Relaxed point defects in AlInAs2 (Pna21)

Each is one defect in a periodic cell, named by the atoms that it adds and removes. Nearby atoms may have rearranged, and its site needn't be the most stable one. Unless it was free, the lattice is the bulk crystal's, which may come from another functional.

One interstitial In atom (Al12As24In13, charge +3), relaxed in r2SCAN+rVV10:
49
Lattice="-7.1509 0 6.8081 0 -8.2792 6.8081 7.1509 8.2792 6.8081" pbc="T T T"
As 0.509 0.926 2.433
Al -0.595 -1.032 3.379
As -0.51 -0.97 5.817
As 3.042 5.102 5.83
As -0.675 -5.31 6.001
As 2.932 1.118 6.033
As -4.221 1.151 6.043
As -0.648 2.961 6.017
In 0.622 -3.146 6.721
Al 0.602 0.987 6.728
In -2.926 -1.002 6.803
Al 4.116 3.071 6.819
As -3.095 -5.059 9.234
As 0.623 0.74 9.172
As 4.065 3.212 9.24
As -3.066 3.216 9.274
As 0.541 -3.057 9.352
As 4.242 -1.192 9.435
As -2.936 -1.122 9.421
As 0.659 5.284 9.443
As -6.495 -2.986 9.474
As 4.219 7.169 9.461
In -0.473 2.871 10.045
Al 2.799 -3.127 10.121
In -4.188 -7.211 10.221
In -0.673 -5.222 10.183
Al -4.151 -3.095 10.191
Al -0.638 -1.107 10.182
In -4.205 1.006 10.217
In 3.023 1.024 10.226
In 6.503 3.147 10.196
Al 3.011 5.182 10.195
In -1.721 5.149 11.373
As -4.069 -3.223 12.635
As -0.509 -0.932 12.624
As 3.125 5.103 12.624
As -0.537 7.336 12.61
As 2.907 1.214 12.818
As -0.662 3.043 12.824
Al 0.61 1.015 13.547
Al -6.519 -7.184 13.631
Al -2.977 -5.163 13.598
In 0.474 -3.122 13.617
In -2.953 -1.064 13.571
Al 4.172 3.14 13.61
In 4.132 -0.917 13.682
In 0.76 5.186 13.689
As 0.542 1.053 15.972
Al -0.498 -0.88 16.896

One interstitial In atom (Al12As24In13, charge +1), relaxed in r2SCAN+rVV10:
49
Lattice="-7.1509 0 6.8081 0 -8.2792 6.8081 7.1509 8.2792 6.8081" pbc="T T T"
As 0.498 0.925 2.435
Al -0.598 -1.047 3.358
As -0.525 -0.943 5.796
As 2.978 5.106 5.859
As -0.663 -5.258 6.004
As -4.236 1.154 6.036
As 2.892 1.165 5.995
As -0.688 2.983 6.033
Al 0.571 1.018 6.715
In 0.61 -3.096 6.757
In -2.943 -1.006 6.797
Al 4.127 3.095 6.789
As 0.61 0.707 9.143
As -3.075 -5.055 9.233
As -3.056 3.201 9.232
As 4.066 3.225 9.227
As 0.604 -3.071 9.392
As -2.925 -1.128 9.426
As 4.262 -1.106 9.386
As -6.497 -3.01 9.454
As 0.649 5.24 9.462
As 4.214 7.175 9.453
Al 2.907 -3.082 10.142
In -0.491 2.821 10.055
In -4.182 -7.208 10.224
In -0.649 -5.221 10.213
Al -4.159 -3.098 10.194
Al -0.609 -1.126 10.194
In -4.209 1.031 10.177
In 3.003 1.033 10.195
In 6.508 3.115 10.189
Al 2.994 5.187 10.185
In -1.692 5.124 11.398
As -4.083 -3.189 12.637
As -0.522 -0.941 12.633
As 3.103 5.094 12.627
As -0.482 7.403 12.676
As 2.923 1.183 12.81
As -0.631 2.948 12.828
Al -6.544 -7.164 13.626
Al -3.013 -5.164 13.581
In 0.521 -3.12 13.646
In -2.977 -0.994 13.563
Al 0.623 0.981 13.584
Al 4.17 3.13 13.597
In 4.168 -0.96 13.655
In 0.707 5.172 13.653
As 0.549 0.996 16.01
Al -0.518 -0.94 16.953

One interstitial In atom (Al12As24In13, charge +2, atomic moments summing to 0.6 μB), relaxed in r2SCAN+rVV10:
49
Lattice="-7.1509 0 6.8081 0 -8.2792 6.8081 7.1509 8.2792 6.8081" pbc="T T T"
As 0.498 0.922 2.431
Al -0.6 -1.044 3.367
As -0.52 -0.953 5.805
As 3.017 5.103 5.843
As -0.666 -5.278 6.004
As 2.909 1.139 6.012
As -4.229 1.153 6.04
As -0.666 2.978 6.027
In 0.616 -3.114 6.742
Al 0.584 1.005 6.72
In -2.936 -1.004 6.8
Al 4.121 3.078 6.802
As -3.083 -5.056 9.236
As 0.615 0.718 9.154
As 4.064 3.217 9.231
As -3.067 3.208 9.251
As 0.573 -3.064 9.377
As -2.932 -1.125 9.424
As 4.254 -1.144 9.413
As -6.496 -3.001 9.465
As 0.647 5.255 9.455
As 4.212 7.167 9.457
In -0.496 2.832 10.043
Al 2.855 -3.1 10.13
In -4.183 -7.21 10.223
In -0.658 -5.224 10.199
Al -4.155 -3.097 10.194
Al -0.625 -1.118 10.19
In -4.213 1.017 10.195
In 3.009 1.029 10.209
In 6.502 3.131 10.194
Al 2.998 5.18 10.193
In -1.691 5.138 11.389
As -4.077 -3.204 12.638
As -0.516 -0.931 12.63
As 3.114 5.095 12.628
As -0.502 7.372 12.645
As 2.919 1.198 12.813
As -0.648 2.993 12.819
Al -6.535 -7.174 13.623
Al -2.996 -5.162 13.589
In 0.506 -3.114 13.629
In -2.965 -1.028 13.571
Al 0.622 1.001 13.565
Al 4.176 3.134 13.606
In 4.155 -0.938 13.668
In 0.735 5.178 13.674
As 0.548 1.029 15.99
Al -0.505 -0.905 16.922

In in place of one As atom (Al12As23In13, charge -2), relaxed in r2SCAN+rVV10:
48
Lattice="-7.1509 0 6.8081 0 -8.2792 6.8081 7.1509 8.2792 6.8081" pbc="T T T"
As 0.396 0.905 2.394
Al -0.59 -1.067 3.369
As -0.483 -0.941 5.794
As 3.131 5.067 5.906
As -0.659 -5.279 5.979
As 2.892 1.148 6.049
As -4.237 1.161 6.057
As -0.683 2.969 6.059
In 0.664 -3.121 6.841
In -2.899 -1.003 6.806
Al 0.559 1.03 6.821
Al 4.176 3.087 6.828
As -3.107 -5.091 9.202
As 0.51 0.941 9.27
As 4.06 3.14 9.269
As -3.025 3.174 9.279
As -6.504 -3.042 9.445
As -3.019 -1.045 9.441
As 0.683 5.28 9.399
In 0.706 -2.909 9.517
As 4.34 -1.16 9.457
As 4.224 7.138 9.462
Al -4.136 -3.109 10.143
In -4.182 -7.225 10.232
In -0.621 -5.131 10.192
Al -0.707 -0.965 10.245
In 2.947 0.922 10.217
In -4.341 1.079 10.199
In -0.574 3.105 10.186
In 6.515 3.061 10.195
Al 2.997 5.144 10.182
Al 3.105 -3.12 10.258
As -4.042 -3.216 12.571
As 3.096 5.084 12.637
As -0.486 7.331 12.642
As -0.548 -0.888 12.701
As 2.916 1.122 12.846
As -0.64 3.016 12.842
In 0.614 -3.114 13.532
Al -6.585 -7.23 13.586
Al -2.988 -5.149 13.631
In -2.986 -1.047 13.633
In 4.226 -1.028 13.645
Al 0.586 1.049 13.62
Al 4.175 3.091 13.574
In 0.651 5.171 13.624
As 0.548 0.935 16.056
Al -0.511 -1.035 16.993

In in place of one As atom (Al12As23In13, charge -1, atomic moments summing to 0.5 μB), relaxed in r2SCAN+rVV10:
48
Lattice="-7.1509 0 6.8081 0 -8.2792 6.8081 7.1509 8.2792 6.8081" pbc="T T T"
As 0.441 0.918 2.409
Al -0.587 -1.063 3.346
As -0.493 -0.946 5.77
As 3.128 5.075 5.939
As -0.66 -5.291 5.971
As 2.893 1.137 6.05
As -4.238 1.151 6.062
As -0.696 2.96 6.079
In 0.639 -3.12 6.771
In -2.904 -1.014 6.782
Al 0.552 1.008 6.798
Al 4.179 3.075 6.824
As -3.102 -5.106 9.2
As 0.495 0.934 9.255
As -3.121 3.222 9.282
As 4.067 3.164 9.26
As -6.496 -3.037 9.427
As -2.945 -1.098 9.426
As 4.345 -1.096 9.442
As 0.663 5.263 9.425
In 0.747 -2.968 9.456
As 4.221 7.143 9.463
Al -4.137 -3.125 10.137
In -4.183 -7.231 10.237
In -0.652 -5.14 10.222
In -4.293 1.041 10.208
In 2.941 0.979 10.219
In -0.649 3.112 10.188
In 6.521 3.067 10.185
Al 2.992 5.149 10.184
Al 3.157 -3.01 10.33
Al -0.672 -0.917 10.309
As -4.053 -3.224 12.564
As 3.091 5.077 12.635
As -0.49 7.329 12.65
As -0.53 -0.926 12.73
As 2.916 1.129 12.841
As -0.647 3 12.834
Al -6.581 -7.235 13.589
Al -3.01 -5.152 13.631
In 0.619 -3.151 13.575
In -3 -1.063 13.619
Al 0.598 1.043 13.617
Al 4.177 3.093 13.57
In 0.645 5.161 13.609
In 4.227 -1.008 13.654
As 0.555 0.939 16.05
Al -0.506 -1.02 17.003

As in place of one Al atom (Al23As49In24, charge +2), relaxed in r2SCAN+rVV10:
96
Lattice="-7.1509 -8.2792 -6.8081 -7.1509 8.2792 -6.8081 14.3018 0 -6.8081" pbc="T T T"
As 0.515 0.954 -17.95
Al 3.025 -3.115 -17.003
Al -0.59 -1.101 -17.049
In -4.221 1.021 -16.981
In 3.028 1.028 -17.009
As 3.138 -3.216 -14.558
As -7.653 -0.932 -14.569
As -0.467 -0.935 -14.603
As 3.102 5.085 -14.558
As -4.248 1.13 -14.361
As 2.907 1.133 -14.384
As -0.662 3.009 -14.383
Al 4.111 -5.227 -13.571
In 0.659 -3.12 -13.618
In -10.069 -1.105 -13.576
In -2.926 -1.025 -13.621
In 4.213 -1.021 -13.587
Al -6.576 1.039 -13.607
Al 0.581 1.041 -13.621
Al -3.001 3.102 -13.622
Al 4.159 3.099 -13.607
In 0.642 5.175 -13.601
As 0.506 -7.34 -11.166
As -3.058 -5.078 -11.158
As -6.636 0.936 -11.158
As 0.509 0.938 -11.173
As 7.658 0.939 -11.17
As -10.212 3.213 -11.153
As -3.065 3.191 -11.171
As 4.079 3.194 -11.161
As 4.06 -5.092 -11.14
As -6.461 -3.008 -10.969
As 0.678 -3.007 -10.985
As 7.849 -2.99 -10.957
As -10.035 -1.15 -10.961
As -2.886 -1.135 -10.988
As 4.255 -1.136 -10.963
As 7.85 5.242 -10.953
As 0.675 5.268 -10.971
As 4.238 7.146 -10.951
In -7.762 -5.175 -10.28
In -0.614 -5.166 -10.208
In 6.489 -5.095 -10.197
Al -4.132 -3.097 -10.223
Al 2.993 -3.093 -10.208
Al 10.173 -3.093 -10.196
Al -7.703 -1.042 -10.212
Al -0.567 -1.042 -10.222
Al 6.577 -1.027 -10.209
In -4.187 1.019 -10.206
In 2.949 1.023 -10.2
In 10.091 1.02 -10.211
In -7.757 3.105 -10.206
In -0.626 3.108 -10.208
In 6.512 3.09 -10.193
Al -4.136 5.169 -10.229
Al 2.996 5.163 -10.209
Al -0.562 7.24 -10.216
As -4.06 -3.18 -7.766
As 3.062 -3.206 -7.758
As -0.492 -0.95 -7.768
As -7.659 -0.942 -7.762
As 6.644 -0.949 -7.759
As -4.063 5.058 -7.774
As 3.079 5.089 -7.76
As -7.671 7.324 -7.731
As -4.23 -7.169 -7.582
As -0.699 -5.293 -7.572
As -7.822 -5.249 -7.58
As -4.248 1.125 -7.572
As 2.917 1.133 -7.566
As 10.022 1.127 -7.578
As -7.824 3.013 -7.576
As -0.669 3.009 -7.571
As 6.476 3.018 -7.564
As -6.575 -7.238 -6.808
Al -3.009 -5.131 -6.78
In -6.464 -3.055 -6.767
In 0.617 -3.121 -6.793
In -2.923 -1.008 -6.792
In 4.199 -1.037 -6.802
Al -6.571 1.04 -6.811
Al 0.584 1.036 -6.848
Al 7.697 1.037 -6.807
Al -2.991 3.079 -6.811
Al 4.147 3.109 -6.808
In -6.465 5.112 -6.757
In 0.636 5.166 -6.804
In 11.283 -1.005 -6.747
As 0.515 0.94 -4.387
As -3.071 3.19 -4.355
As 4.263 -1.14 -4.161
As 0.681 -3.005 -4.148
As -2.884 -1.129 -4.148
In 2.951 1.02 -3.475
Al -0.55 -1.018 -3.442

As in place of one In atom (Al24As49In23, charge +2), loosely relaxed in r2SCAN+rVV10:
96
Lattice="-7.1509 -8.2792 -6.8081 -7.1509 8.2792 -6.8081 14.3018 0 -6.8081" pbc="T T T"
As 0.517 0.917 -17.959
Al 2.998 -3.108 -17.024
Al -0.584 -1.063 -17.02
In -4.226 1 -16.998
In 2.953 1.009 -16.995
As 3.039 -3.199 -14.571
As -7.655 -0.932 -14.575
As -0.527 -0.945 -14.568
As 3.056 5.07 -14.61
As -4.276 1.136 -14.364
As 2.925 1.108 -14.37
As -0.652 3.009 -14.394
Al 4.137 -5.118 -13.573
In 0.59 -3.119 -13.598
In 4.155 -1.07 -13.559
In -10.08 -1.05 -13.591
In -2.968 -1.026 -13.589
Al -6.612 1.048 -13.602
Al 0.58 1.017 -13.627
Al -2.996 3.092 -13.63
Al 4.145 3.094 -13.631
In 0.636 5.159 -13.579
As 0.502 -7.346 -11.191
As 0.493 0.928 -11.173
As -10.214 3.17 -11.157
As -3.065 3.195 -11.176
As 4.068 3.194 -11.178
As -3.073 -5.085 -11.132
As 4.054 -5.085 -11.138
As 7.824 -3.03 -11.1
As -6.65 0.923 -11.137
As 7.67 0.959 -11.145
As -6.474 -3.018 -11.021
As 0.676 -3.017 -10.969
As 0.678 5.265 -10.954
As 7.827 5.261 -10.974
As 4.246 7.141 -10.976
As -2.906 -1.15 -10.941
As -10.04 -1.142 -10.946
As 4.232 -1.13 -10.949
In -7.762 -5.153 -10.26
Al 10.201 -3.111 -10.262
Al 6.561 -1.008 -10.265
In -0.618 -5.18 -10.209
In 6.487 -5.228 -10.216
Al -4.185 -3.11 -10.233
Al 2.991 -3.102 -10.192
Al -7.704 -1.086 -10.233
Al -0.571 -1.052 -10.214
In -4.192 1.029 -10.223
In 2.925 1.043 -10.195
In 10.107 1.025 -10.182
In -7.763 3.108 -10.201
In -0.631 3.098 -10.204
In 6.498 3.126 -10.196
Al -4.134 5.174 -10.221
Al 3.008 5.172 -10.212
Al -0.571 7.241 -10.222
As -0.519 -0.967 -7.755
As 6.702 -0.963 -7.808
As -4.082 5.084 -7.763
As 3.092 5.074 -7.76
As -4.19 -3.186 -7.702
As 3.085 -3.199 -7.749
As -7.611 -1.043 -7.702
As -4.237 -7.176 -7.577
As -0.711 -5.241 -7.568
As 2.892 1.118 -7.562
As -4.242 1.155 -7.584
As 10.114 1.155 -7.559
As -7.83 2.961 -7.576
As -0.68 3.001 -7.568
As 6.458 2.994 -7.566
As -7.758 -5.18 -7.545
In 0.637 5.165 -6.858
Al -6.526 -7.249 -6.776
Al -3.033 -5.224 -6.781
As -6.521 -3.116 -6.81
In 0.644 -3.117 -6.784
In -2.949 -0.963 -6.768
In 4.237 -1.026 -6.824
In 11.347 -1.045 -6.8
Al -6.527 1.035 -6.767
Al 0.558 1.031 -6.806
Al 7.754 1.046 -6.838
Al -2.998 3.119 -6.802
Al 4.132 3.09 -6.789
In -6.523 5.161 -6.799
As 0.508 0.935 -4.344
As -3.073 3.191 -4.342
As 0.681 -3.013 -4.151
As -2.888 -1.124 -4.158
As 4.264 -1.141 -4.187
Al -0.559 -1.043 -3.397
In 2.961 1.005 -3.409
As -0.515 -0.91 -0.949
